Relaxed structures from a DFT study of an O vacancy near the interface of SiO2 on the polar faces of GaN

They can include metastable forms and reference structures, such as a clean host or a free molecule. Learned potentials proposed many of the starting structures, and made any amorphous part.

A periodic cell (Ga79H6N75O72Si33, charge +1, net moment 1 μB), relaxed in r2SCAN:
265
Lattice="11.4786 0 0 -0.4415 11.4701 0 0.483 -0.349 25.1699" pbc="T T T"
N 2.305 8.863 0.44
N 8.463 7.215 0.519
N 4.6 11.131 0.607
N 9.387 4.195 0.71
N 6.254 4.896 0.749
N 3.227 5.749 0.723
N 0.12 6.493 0.727
N 5.416 8.029 0.691
N 10.715 9.579 0.834
N 7.728 10.371 0.85
N 1.894 0.476 0.855
N 10.321 1.201 0.914
N 7.205 1.94 0.902
N 1.015 3.483 0.859
N 4.118 2.738 0.973
Ga 4.077 9.365 1.214
Ga 3.725 0.898 1.35
Ga 8.02 5.445 1.27
Ga 1.884 7.078 1.264
Ga 10.258 7.751 1.256
Ga 7.204 8.565 1.327
Ga 1.034 10.105 1.322
Ga 6.765 0.129 1.386
Ga 8.985 2.444 1.441
Ga 2.769 4.011 1.439
Ga 11.127 4.753 1.369
Ga 5.005 6.219 1.369
Ga 0.57 1.718 1.506
Ga 5.89 3.201 1.526
Ga 9.46 10.904 1.5
N 4.1 9.334 3.221
N 3.686 0.905 3.338
N 11.155 4.738 3.334
N 8.071 5.509 3.265
N 4.998 6.272 3.314
N 1.906 7.066 3.251
N 10.259 7.795 3.251
N 7.201 8.553 3.285
N 1.029 10.089 3.291
N 6.765 0.137 3.354
N 0.592 1.694 3.432
N 8.965 2.45 3.399
N 5.884 3.205 3.443
N 2.775 3.993 3.377
N 9.428 10.864 3.429
Ga 3.227 5.792 3.938
Ga 0.129 6.543 3.899
Ga 8.517 7.276 3.936
Ga 5.424 8.067 3.916
Ga 2.358 8.834 3.926
Ga 1.921 0.394 3.97
Ga 10.299 1.185 4.033
Ga 7.207 1.915 4.015
Ga 4.098 2.695 3.993
Ga 1.009 3.489 4.003
Ga 9.383 4.252 3.969
Ga 6.327 5.013 3.977
Ga 10.75 9.558 3.951
Ga 7.648 10.331 3.975
Ga 4.555 11.094 3.954
N 1.907 0.399 5.939
N 4.102 2.707 5.948
N 1.013 3.475 5.947
N 9.383 4.249 5.931
N 6.322 5.017 5.93
N 3.246 5.786 5.888
N 0.141 6.545 5.879
N 8.522 7.288 5.907
N 5.442 8.067 5.895
N 2.364 8.846 5.896
N 10.758 9.578 5.915
N 7.657 10.337 5.941
N 4.563 11.103 5.925
N 10.306 1.177 5.992
N 7.202 1.929 5.962
Ga 3.674 0.91 6.54
Ga 5.882 3.231 6.549
Ga 2.782 4.015 6.528
Ga 11.159 4.759 6.516
Ga 1.922 7.055 6.497
Ga 10.283 7.81 6.537
Ga 6.772 0.141 6.564
Ga 0.605 1.686 6.581
Ga 8.965 2.457 6.565
Ga 8.07 5.521 6.591
Ga 5.003 6.288 6.559
Ga 7.203 8.558 6.565
Ga 4.128 9.324 6.565
Ga 1.029 10.091 6.572
Ga 9.431 10.839 6.564
N 1.949 7.061 8.432
N 6.785 0.147 8.526
N 3.674 0.918 8.498
N 8.963 2.443 8.52
N 5.879 3.238 8.504
N 2.769 4.036 8.469
N 11.152 4.754 8.464
N 5.017 6.285 8.528
N 10.277 7.827 8.501
N 7.218 8.563 8.537
N 4.144 9.325 8.547
N 9.451 10.836 8.538
N 0.623 1.688 8.583
N 8.059 5.514 8.566
N 1.029 10.098 8.566
Ga 0.176 6.556 8.997
Ga 10.291 1.167 9.097
Ga 7.182 1.95 9.135
Ga 4.082 2.745 9.05
Ga 1.023 3.535 9.105
Ga 9.399 4.232 9.133
Ga 2.358 8.805 9.143
Ga 4.568 11.14 9.114
Ga 1.958 0.391 9.19
Ga 6.286 4.997 9.233
Ga 3.246 5.797 9.162
Ga 8.533 7.293 9.198
Ga 5.479 8.036 9.197
Ga 10.756 9.564 9.229
Ga 7.679 10.344 9.165
N 4.021 2.777 10.936
N 0.24 6.569 10.866
N 10.325 1.177 11.078
N 7.156 1.949 11.092
N 0.976 3.55 11.116
N 9.394 4.203 11.083
N 3.26 5.803 11.087
N 2.394 8.821 11.103
N 7.728 10.364 11.111
N 4.55 11.164 11.092
N 8.533 7.275 11.183
N 5.499 8.058 11.223
N 1.976 0.424 11.299
N 6.239 4.967 11.254
N 10.79 9.521 11.295
Ga 0.613 1.734 11.419
Ga 4.155 9.357 11.478
Ga 11.134 4.888 11.586
Ga 6.799 0.152 11.71
Ga 3.797 1.068 11.749
Ga 8.935 2.435 11.686
Ga 5.751 3.131 11.717
Ga 10.364 7.617 11.693
Ga 2.784 4.048 11.771
Ga 8.037 5.459 11.765
Ga 1.918 7.017 11.787
Ga 9.476 10.872 11.785
Ga 7.274 8.607 11.876
Ga 1.113 10.037 11.916
Ga 4.936 6.285 11.964
O 10.652 6.034 13.062
O 4.896 1.997 13.184
H 2.742 3.925 13.291
H 1.694 6.92 13.29
O 8.769 1.906 13.441
O 6.145 11.191 13.431
O 8.201 5.262 13.55
O 7.402 8.864 13.688
O 1.351 9.746 13.684
O 4.776 6.378 13.786
Si 9.626 5.521 14.231
Si 9.521 0.849 14.345
Si 6.94 10.222 14.432
Si 4.962 2.367 14.793
O 6.065 3.577 14.834
O 10.156 4.136 14.866
O 3.111 8.054 14.92
O 3.437 10.64 14.948
O 8.307 11.056 14.937
Si 2.304 9.461 14.95
Si 3.897 6.645 15.12
O 10.598 1.553 15.306
O 3.517 2.863 15.311
O 2.796 5.434 15.296
O 9.652 6.729 15.304
O 0.991 3.384 15.613
O 5.432 1.125 15.708
O 5.938 10.086 15.699
Si 10.905 3.097 15.846
Si 2.485 3.964 15.904
O 7.367 5.778 16.014
Si 4.636 11.027 15.977
Si 6.766 4.256 16.136
O 1.463 9.528 16.31
Si 8.515 6.876 16.435
O 4.76 6.73 16.53
O 8.162 8.453 16.618
O 7.892 3.218 16.652
O 10.437 9.852 16.862
O 5.6 4.375 17.258
O 10.337 3.192 17.371
O 2.571 4.052 17.49
Si 0.431 9.571 17.526
Si 8.959 9.587 17.484
O 4.136 10.79 17.488
O 8.006 10.883 17.672
Si 5.248 5.861 17.84
O 9.105 6.426 17.868
Si 8.811 3.109 17.996
O 0.468 8.152 18.322
O 0.854 10.785 18.529
O 6.589 6.331 18.674
O 8.548 1.735 18.78
Si 2.697 4.813 18.897
O 4.037 5.734 18.894
Si 4.805 -0.199 19.023
Si 7.941 0.25 18.982
O 8.384 4.284 19.033
O 9.309 9.131 19.002
O 6.351 0.252 19.126
Si 8.13 5.892 19.053
O 1.419 5.771 19.151
O 3.922 1.136 19.279
Si 0.961 7.261 19.589
O 2.815 3.613 19.95
O 3.968 10.025 20.003
Si 1.133 -0.186 20.075
O 2.255 7.983 20.232
O 1.595 1.345 20.334
Si 3.066 2.065 20.307
O 8.077 11.013 20.327
Si 9.368 10.046 20.351
O 8.591 6.527 20.456
O 10.624 11.053 20.468
O 11.212 7.086 20.653
Si 2.826 9.327 20.935
O 1.602 10.378 21.048
Si 9.746 7.306 21.293
O 9.428 8.889 21.462
O 3.933 2.182 21.664
O 5.342 0.039 22.326
O 3.23 8.905 22.456
Si 4.827 1.48 22.798
O 9.651 6.728 22.827
O 5.729 8.966 23.406
O 4.922 4.471 23.511
O 11.071 4.586 23.547
O 1.108 7.656 23.524
O 6.05 2.241 23.556
O 9.78 2.226 23.629
O 8.369 4.413 23.642
O 2.33 5.051 23.567
O 1.127 1.195 23.736
O 6.975 6.564 23.659
O 7.797 -0.245 23.803
O 4.28 6.915 23.807
O 8.328 8.635 23.84
Si 2.287 8.702 23.78
Ga 5.608 10.709 23.77
O 9.922 10.651 23.824
Ga 0.762 5.902 23.931
Si 8.53 7.048 23.947
O 1.659 10.209 23.874
O 3.707 1.044 23.959
Ga 6.608 4.004 23.963
Ga 10.863 0.893 24.105
Si 9.798 3.767 24.052
Si 3.781 5.387 24.093
Si 5.739 7.566 24.088
Si 8.454 10.172 24.245
Si 2.32 0.287 24.263
H 7.665 1.559 25.045
H 1.505 3.081 25.004
H 11.142 9.351 24.986
H 4.678 2.413 25.127

A periodic cell (Ga79H6N75O72Si33, charge +2), relaxed in r2SCAN:
265
Lattice="11.4786 0 0 -0.4415 11.4701 0 0.483 -0.349 25.1699" pbc="T T T"
N 2.303 8.843 0.435
N 8.46 7.194 0.512
N 4.598 11.11 0.602
N 9.385 4.174 0.704
N 6.253 4.874 0.745
N 3.226 5.727 0.714
N 0.12 6.473 0.718
N 5.413 8.007 0.682
N 10.711 9.558 0.831
N 1.89 0.455 0.851
N 10.318 1.181 0.913
N 7.203 1.918 0.901
N 1.012 3.461 0.853
N 7.726 10.349 0.85
N 4.114 2.717 0.969
Ga 10.255 7.729 1.243
Ga 4.075 9.343 1.201
Ga 3.721 0.876 1.337
Ga 8.018 5.423 1.258
Ga 1.884 7.057 1.25
Ga 7.2 8.543 1.316
Ga 1.031 10.084 1.312
Ga 6.761 0.107 1.379
Ga 8.982 2.424 1.434
Ga 2.766 3.991 1.429
Ga 11.125 4.732 1.357
Ga 5.002 6.197 1.358
Ga 0.567 1.697 1.5
Ga 5.886 3.18 1.518
Ga 9.458 10.883 1.494
N 1.903 7.039 3.243
N 10.256 7.77 3.245
N 4.096 9.309 3.213
N 3.681 0.881 3.332
N 11.151 4.712 3.328
N 8.066 5.482 3.258
N 4.993 6.246 3.307
N 7.196 8.528 3.28
N 1.024 10.064 3.287
N 6.76 0.113 3.353
N 0.586 1.669 3.43
N 8.96 2.425 3.397
N 5.878 3.18 3.44
N 2.77 3.968 3.371
N 9.423 10.839 3.429
Ga 3.222 5.765 3.925
Ga 0.126 6.516 3.882
Ga 8.512 7.248 3.918
Ga 5.416 8.04 3.9
Ga 2.355 8.806 3.91
Ga 10.745 9.532 3.938
Ga 4.548 11.069 3.939
Ga 1.916 0.37 3.956
Ga 10.294 1.161 4.024
Ga 7.201 1.892 4.005
Ga 4.093 2.67 3.982
Ga 1.005 3.464 3.992
Ga 9.378 4.227 3.958
Ga 6.322 4.988 3.966
Ga 7.642 10.305 3.963
N 1.9 0.374 5.933
N 4.096 2.68 5.944
N 1.006 3.446 5.944
N 9.377 4.22 5.927
N 6.315 4.989 5.926
N 3.239 5.755 5.881
N 0.136 6.513 5.869
N 8.515 7.255 5.895
N 5.43 8.036 5.885
N 2.36 8.815 5.887
N 10.75 9.548 5.915
N 7.648 10.309 5.944
N 4.552 11.074 5.917
N 10.297 1.147 5.997
N 7.195 1.905 5.958
Ga 6.756 0.119 6.541
Ga 3.668 0.883 6.527
Ga 5.873 3.205 6.54
Ga 2.775 3.986 6.518
Ga 11.152 4.728 6.502
Ga 4.993 6.258 6.547
Ga 1.916 7.024 6.482
Ga 10.276 7.771 6.511
Ga 7.192 8.518 6.535
Ga 4.122 9.295 6.55
Ga 1.029 10.062 6.544
Ga 9.423 10.81 6.546
Ga 0.6 1.659 6.566
Ga 8.956 2.432 6.553
Ga 8.062 5.491 6.579
N 1.94 7.027 8.423
N 6.761 0.13 8.514
N 3.663 0.89 8.494
N 8.955 2.416 8.523
N 5.869 3.209 8.504
N 2.758 4.003 8.466
N 11.143 4.717 8.457
N 5.005 6.25 8.524
N 10.267 7.778 8.483
N 7.202 8.514 8.513
N 4.139 9.296 8.545
N 1.032 10.068 8.545
N 0.61 1.656 8.589
N 8.05 5.482 8.563
N 9.439 10.801 8.56
Ga 4.072 2.715 9.044
Ga 0.172 6.514 8.984
Ga 10.283 1.15 9.07
Ga 7.172 1.929 9.127
Ga 1.015 3.506 9.097
Ga 9.392 4.208 9.127
Ga 2.353 8.768 9.124
Ga 7.626 10.298 9.089
Ga 4.55 11.111 9.106
Ga 1.951 0.36 9.174
Ga 6.277 4.967 9.227
Ga 3.235 5.763 9.155
Ga 8.521 7.258 9.184
Ga 5.465 7.998 9.183
Ga 10.776 9.502 9.154
N 4.011 2.747 10.935
N 0.23 6.529 10.856
N 7.66 10.31 11.05
N 10.304 1.117 11.126
N 7.157 1.93 11.097
N 0.955 3.511 11.115
N 9.388 4.172 11.086
N 3.245 5.769 11.085
N 2.376 8.789 11.087
N 4.536 11.132 11.107
N 8.521 7.248 11.18
N 5.485 8.025 11.222
N 1.968 0.393 11.286
N 6.232 4.94 11.256
N 10.798 9.468 11.272
Ga 0.608 1.696 11.409
Ga 9.437 10.76 11.411
Ga 4.134 9.316 11.461
Ga 11.124 4.858 11.589
Ga 6.778 0.134 11.676
Ga 8.923 2.414 11.686
Ga 5.737 3.112 11.721
Ga 10.355 7.568 11.686
Ga 3.785 1.046 11.75
Ga 2.768 4.015 11.772
Ga 8.028 5.427 11.77
Ga 1.906 6.986 11.779
Ga 7.253 8.564 11.869
Ga 1.12 10.015 11.906
Ga 4.921 6.252 11.96
O 10.647 6.034 13.063
O 4.893 2.03 13.201
H 2.705 3.897 13.292
H 1.675 6.921 13.284
O 6.704 -0.129 13.438
O 8.891 2.022 13.5
O 8.211 5.253 13.558
O 7.445 8.953 13.659
O 1.373 9.793 13.679
O 4.779 6.373 13.78
Si 9.614 5.588 14.254
Si 6.989 10.302 14.411
Si 9.289 1.178 14.734
Si 4.959 2.41 14.81
O 6.078 3.605 14.873
O 3.123 8.079 14.878
Si 2.327 9.49 14.944
O 3.479 10.655 14.945
O 8.394 11.148 14.894
O 10.161 4.268 15.004
Si 3.894 6.667 15.107
O 3.511 2.902 15.325
O 2.782 5.467 15.291
O 9.613 6.849 15.263
O 10.455 1.726 15.635
O 5.443 1.167 15.718
O 0.984 3.441 15.729
O 5.999 10.169 15.68
Si 2.502 4.012 15.943
Si 10.901 3.294 16.046
O 7.388 5.822 16.011
Si 4.664 11.063 15.983
Si 6.785 4.306 16.164
O 1.492 9.557 16.305
Si 8.512 6.95 16.44
O 4.753 6.765 16.515
O 8.165 8.529 16.644
O 7.927 3.255 16.675
O 10.466 9.886 16.865
O 5.64 4.443 17.3
O 2.646 4.115 17.518
Si 0.461 9.592 17.527
Si 8.992 9.649 17.506
O 4.18 10.809 17.491
O 10.335 3.44 17.558
O 8.08 10.984 17.675
Si 5.253 5.939 17.847
O 9.106 6.471 17.863
Si 8.785 3.223 18.087
O 0.483 8.163 18.302
O 0.889 10.797 18.536
O 6.584 6.478 18.646
O 8.56 1.82 18.825
Si 2.74 4.867 18.935
O 4.061 5.814 18.919
Si 4.842 -0.172 19.031
Si 7.98 0.316 19.005
O 9.331 9.191 19.021
O 6.39 0.282 19.12
O 8.26 4.384 19.078
Si 8.103 6.005 19.06
O 1.444 5.801 19.179
O 3.962 1.167 19.276
Si 0.971 7.296 19.592
O 2.881 3.657 19.97
O 4.003 10.049 20.003
Si 1.173 -0.141 20.074
O 2.253 8.043 20.225
O 1.623 1.398 20.295
Si 3.103 2.097 20.305
O 8.118 11.076 20.343
Si 9.406 10.102 20.375
O 8.578 6.635 20.453
O 10.666 11.103 20.476
O 11.214 7.124 20.644
Si 2.852 9.368 20.94
O 1.656 10.452 21.06
Si 9.76 7.36 21.303
O 9.468 8.947 21.486
O 3.948 2.182 21.675
O 5.356 0.031 22.317
O 3.24 8.919 22.457
Si 4.834 1.464 22.804
O 9.658 6.737 22.817
O 5.73 8.947 23.398
O 4.929 4.46 23.498
O 11.067 4.572 23.54
O 1.123 7.63 23.505
O 6.05 2.223 23.574
O 9.776 2.209 23.624
O 8.372 4.407 23.637
O 2.331 5.022 23.558
O 6.973 6.545 23.649
O 1.126 1.178 23.733
O 7.797 -0.262 23.805
O 4.274 6.9 23.798
O 8.32 8.617 23.84
Si 2.29 8.685 23.772
O 9.922 10.633 23.83
Ga 5.609 10.689 23.762
Ga 0.767 5.88 23.919
Si 8.528 7.029 23.939
O 1.641 10.183 23.877
O 3.709 1.01 23.954
Si 9.797 3.751 24.044
Ga 6.61 3.99 23.957
Ga 10.861 0.877 24.101
Si 3.781 5.367 24.081
Si 5.736 7.546 24.076
Si 8.453 10.153 24.245
Si 2.315 0.263 24.256
H 7.66 1.538 25.044
H 1.503 3.056 24.999
H 11.137 9.335 24.984
H 4.681 2.394 25.123

A periodic cell (Ga79H6N75O72Si33, charge +1, net moment 1 μB), relaxed in r2SCAN:
265
Lattice="11.4786 0 0 -0.4415 11.4701 0 0.483 -0.349 25.1699" pbc="T T T"
N 2.3 8.852 0.433
N 8.457 7.204 0.511
N 4.594 11.118 0.603
N 9.381 4.183 0.699
N 6.249 4.882 0.744
N 3.221 5.735 0.713
N 0.116 6.482 0.716
N 5.409 8.014 0.684
N 1.886 0.463 0.846
N 1.008 3.469 0.849
N 10.707 9.566 0.827
N 7.72 10.358 0.847
N 10.313 1.189 0.908
N 7.197 1.926 0.9
N 4.11 2.724 0.966
Ga 4.07 9.351 1.21
Ga 3.716 0.885 1.345
Ga 8.014 5.432 1.264
Ga 1.88 7.064 1.258
Ga 10.252 7.738 1.25
Ga 7.196 8.551 1.323
Ga 1.026 10.092 1.316
Ga 6.757 0.115 1.388
Ga 8.977 2.433 1.437
Ga 2.761 3.997 1.432
Ga 11.121 4.74 1.361
Ga 4.997 6.204 1.364
Ga 0.562 1.705 1.5
Ga 5.88 3.187 1.523
Ga 9.453 10.891 1.496
N 1.897 7.046 3.244
N 10.25 7.777 3.245
N 4.089 9.317 3.214
N 3.675 0.889 3.329
N 11.145 4.72 3.323
N 8.061 5.49 3.257
N 4.987 6.253 3.308
N 7.19 8.536 3.281
N 1.018 10.07 3.283
N 6.753 0.12 3.354
N 0.58 1.676 3.423
N 8.954 2.434 3.393
N 5.871 3.187 3.439
N 2.765 3.975 3.368
N 9.417 10.845 3.424
Ga 3.215 5.77 3.935
Ga 0.12 6.521 3.893
Ga 8.507 7.255 3.926
Ga 5.41 8.047 3.909
Ga 2.347 8.814 3.92
Ga 10.739 9.54 3.947
Ga 1.909 0.377 3.962
Ga 10.288 1.168 4.029
Ga 7.196 1.901 4.012
Ga 4.085 2.677 3.993
Ga 0.999 3.471 3.996
Ga 9.374 4.233 3.966
Ga 6.316 4.995 3.974
Ga 7.638 10.313 3.973
Ga 4.54 11.077 3.95
N 1.892 0.379 5.923
N 4.086 2.686 5.947
N 0.999 3.452 5.934
N 9.372 4.226 5.926
N 6.308 4.995 5.926
N 3.23 5.759 5.885
N 0.128 6.517 5.871
N 8.508 7.261 5.895
N 5.423 8.042 5.886
N 2.351 8.823 5.888
N 10.744 9.555 5.914
N 7.641 10.316 5.943
N 4.543 11.082 5.919
N 10.289 1.153 5.984
N 7.189 1.912 5.958
Ga 3.651 0.889 6.546
Ga 5.864 3.209 6.549
Ga 2.759 3.988 6.537
Ga 11.15 4.727 6.52
Ga 1.908 7.031 6.491
Ga 10.271 7.779 6.521
Ga 7.186 8.526 6.544
Ga 6.748 0.126 6.55
Ga 0.592 1.665 6.578
Ga 8.954 2.435 6.566
Ga 8.057 5.495 6.587
Ga 4.985 6.262 6.556
Ga 4.113 9.303 6.559
Ga 1.021 10.076 6.563
Ga 9.419 10.821 6.561
N 1.933 7.035 8.425
N 6.751 0.135 8.514
N 3.642 0.894 8.501
N 0.602 1.66 8.548
N 8.953 2.42 8.521
N 5.86 3.213 8.505
N 2.739 4.003 8.475
N 11.143 4.712 8.465
N 4.996 6.254 8.526
N 10.262 7.781 8.485
N 7.194 8.521 8.514
N 4.13 9.302 8.545
N 8.042 5.487 8.563
N 1.023 10.085 8.55
N 9.434 10.811 8.555
Ga 0.166 6.509 8.99
Ga 10.305 1.167 9.114
Ga 7.172 1.935 9.13
Ga 4.059 2.718 9.051
Ga 9.39 4.211 9.134
Ga 2.337 8.782 9.13
Ga 7.626 10.309 9.095
Ga 4.534 11.122 9.111
Ga 1.911 0.395 9.239
Ga 0.998 3.469 9.159
Ga 6.269 4.97 9.234
Ga 3.221 5.762 9.16
Ga 8.515 7.263 9.188
Ga 5.456 8.004 9.188
Ga 10.769 9.512 9.164
N 4.005 2.752 10.938
N 0.223 6.534 10.859
N 10.291 1.129 11.097
N 7.149 1.938 11.093
N 0.945 3.489 11.131
N 9.38 4.183 11.088
N 3.238 5.774 11.085
N 2.367 8.792 11.088
N 7.655 10.311 11.05
N 4.533 11.137 11.108
N 8.513 7.25 11.178
N 5.477 8.028 11.222
N 1.948 0.401 11.268
N 6.226 4.943 11.258
N 10.788 9.475 11.273
Ga 9.437 10.788 11.413
Ga 4.124 9.323 11.457
Ga 11.137 4.845 11.591
Ga 6.775 0.143 11.668
Ga 3.746 1.043 11.728
Ga 8.933 2.406 11.67
Ga 5.726 3.11 11.722
Ga 10.35 7.575 11.681
Ga 2.737 4.011 11.767
Ga 8.025 5.427 11.771
Ga 1.898 6.992 11.777
Ga 0.564 1.701 11.889
Ga 7.248 8.57 11.863
Ga 1.117 10.048 11.898
Ga 4.911 6.251 11.956
O 10.644 6.04 13.061
O 4.894 2.044 13.207
H 2.749 3.944 13.294
H 1.679 6.922 13.284
O 6.717 -0.111 13.435
O 8.864 2.058 13.499
O 8.2 5.283 13.565
O 7.434 8.953 13.658
O 1.394 9.795 13.672
O 4.785 6.38 13.783
Si 9.611 5.602 14.248
Si 7.016 10.321 14.394
Si 9.365 1.171 14.663
Si 4.958 2.428 14.807
O 8.451 11.144 14.838
O 6.07 3.631 14.882
O 3.134 8.091 14.881
Si 2.344 9.504 14.934
O 3.507 10.659 14.944
O 10.149 4.286 15.012
Si 3.902 6.679 15.105
O 3.513 2.916 15.338
O 2.788 5.486 15.306
O 9.614 6.862 15.265
O 10.453 1.741 15.645
O 5.444 1.19 15.725
O 0.98 3.471 15.742
O 6.043 10.209 15.683
Si 2.501 4.027 15.944
Si 10.896 3.307 16.04
O 7.375 5.854 16.019
Si 4.691 11.081 15.975
Si 6.778 4.332 16.167
O 1.512 9.573 16.303
Si 8.513 6.968 16.436
O 4.757 6.789 16.519
O 8.176 8.549 16.647
O 7.921 3.297 16.692
O 10.484 9.901 16.864
O 5.635 4.466 17.309
O 2.647 4.13 17.523
Si 0.479 9.603 17.519
Si 9.007 9.668 17.501
O 4.206 10.815 17.485
O 10.337 3.458 17.559
O 8.101 11.007 17.672
Si 5.254 5.962 17.849
O 9.104 6.489 17.864
Si 8.788 3.249 18.088
O 0.495 8.173 18.297
O 0.907 10.803 18.537
O 6.583 6.497 18.658
O 8.561 1.845 18.828
Si 2.747 4.883 18.934
O 4.06 5.841 18.922
Si 4.858 -0.165 19.022
Si 7.995 0.337 18.999
O 9.345 9.211 19.019
O 6.405 0.288 19.125
O 8.273 4.405 19.096
Si 8.103 6.024 19.062
O 1.449 5.813 19.194
O 3.977 1.175 19.27
Si 0.975 7.311 19.591
O 2.902 3.672 19.969
O 4.015 10.058 19.999
Si 1.189 -0.125 20.069
O 2.251 8.065 20.227
O 1.635 1.417 20.28
Si 3.118 2.11 20.294
O 8.136 11.101 20.339
Si 9.42 10.122 20.372
O 8.576 6.663 20.454
O 10.684 11.117 20.476
O 11.215 7.143 20.641
Si 2.862 9.386 20.941
O 1.677 10.481 21.062
Si 9.761 7.381 21.303
O 9.477 8.969 21.485
O 3.958 2.187 21.667
O 5.353 0.033 22.324
O 3.244 8.929 22.458
Si 4.834 1.469 22.803
O 9.656 6.753 22.815
O 5.729 8.955 23.401
O 4.925 4.466 23.499
O 11.061 4.588 23.535
O 1.127 7.638 23.499
O 6.05 2.23 23.571
O 9.779 2.221 23.614
O 8.367 4.412 23.63
O 2.329 5.031 23.556
O 6.972 6.556 23.65
O 1.121 1.183 23.725
O 7.792 -0.253 23.8
O 4.273 6.906 23.796
O 8.319 8.629 23.834
Si 2.292 8.694 23.773
O 9.915 10.645 23.825
Ga 5.604 10.696 23.774
O 3.701 1.023 23.946
Ga 0.766 5.89 23.923
Si 8.526 7.042 23.94
O 1.641 10.192 23.871
Si 9.794 3.761 24.043
Ga 6.607 3.998 23.962
Ga 10.857 0.887 24.103
Si 3.779 5.375 24.084
Si 5.734 7.554 24.081
Si 8.448 10.164 24.244
Si 2.311 0.272 24.254
H 7.652 1.544 25.043
H 1.499 3.066 24.995
H 11.134 9.341 24.98
H 4.675 2.4 25.12
